Relaxed structures: TiAg3Se4

In TiAg3Se4, every Se atom was replaced by S or Te. Each began in the structure of TiAg3Se4, and the atoms and the lattice relaxed within its symmetry.

TiAg3Se4 (P-43m), relaxed in PBEsol (VASP):
{"group": "P-43m", "cell": {"a": 6.101}, "sites": [["Ag", "3c", 0, 0.5, 0.5], ["Se", "4e", 0.27, 0.27, 0.27], ["Ti", "1b", 0.5, 0.5, 0.5]]}

TiAg3Se4 (P-43m), relaxed in mBEEF (VASP):
{"group": "P-43m", "cell": {"a": 6.232}, "sites": [["Ag", "3c", 0, 0.5, 0.5], ["Se", "4e", 0.276, 0.276, 0.276], ["Ti", "1b", 0.5, 0.5, 0.5]]}

TiAg3S4 (P-43m), relaxed in PBEsol (VASP):
{"group": "P-43m", "cell": {"a": 5.915}, "sites": [["Ag", "3c", 0, 0.5, 0.5], ["S", "4e", 0.2769, 0.2769, 0.2769], ["Ti", "1b", 0.5, 0.5, 0.5]]}

TiAg3S4 (P-43m), relaxed in mBEEF (VASP):
{"group": "P-43m", "cell": {"a": 6.055}, "sites": [["Ag", "3c", 0, 0.5, 0.5], ["S", "4e", 0.2828, 0.2828, 0.2828], ["Ti", "1b", 0.5, 0.5, 0.5]]}

TiAg3Te4 (P-43m), relaxed in PBEsol (VASP):
{"group": "P-43m", "cell": {"a": 6.284}, "sites": [["Ag", "3c", 0, 0.5, 0.5], ["Te", "4e", 0.2536, 0.2536, 0.2536], ["Ti", "1b", 0.5, 0.5, 0.5]]}

TiAg3Te4 (P-43m), relaxed in mBEEF (VASP):
{"group": "P-43m", "cell": {"a": 6.443}, "sites": [["Ag", "3c", 0, 0.5, 0.5], ["Te", "4e", 0.2631, 0.2631, 0.2631], ["Ti", "1b", 0.5, 0.5, 0.5]]}

TiAg3S4 (P-43m), held on the lattice of TiAg3Se4, relaxed in r2SCAN (VASP):
{"group": "P-43m", "cell": {"a": 6.208}, "sites": [["Ag", "3c", 0, 0.5, 0.5], ["S", "4e", 0.2872, 0.2872, 0.2872], ["Ti", "1b", 0.5, 0.5, 0.5]]}

TiAg3S4 (P-43m), held on the lattice of TiAg3Se4, relaxed in PBEsol (VASP):
{"group": "P-43m", "cell": {"a": 6.101}, "sites": [["Ag", "3c", 0, 0.5, 0.5], ["S", "4e", 0.2841, 0.2841, 0.2841], ["Ti", "1b", 0.5, 0.5, 0.5]]}

TiAg3S4 (P-43m), held on the lattice of TiAg3Se4, relaxed in mBEEF (VASP):
{"group": "P-43m", "cell": {"a": 6.232}, "sites": [["Ag", "3c", 0, 0.5, 0.5], ["S", "4e", 0.289, 0.289, 0.289], ["Ti", "1b", 0.5, 0.5, 0.5]]}
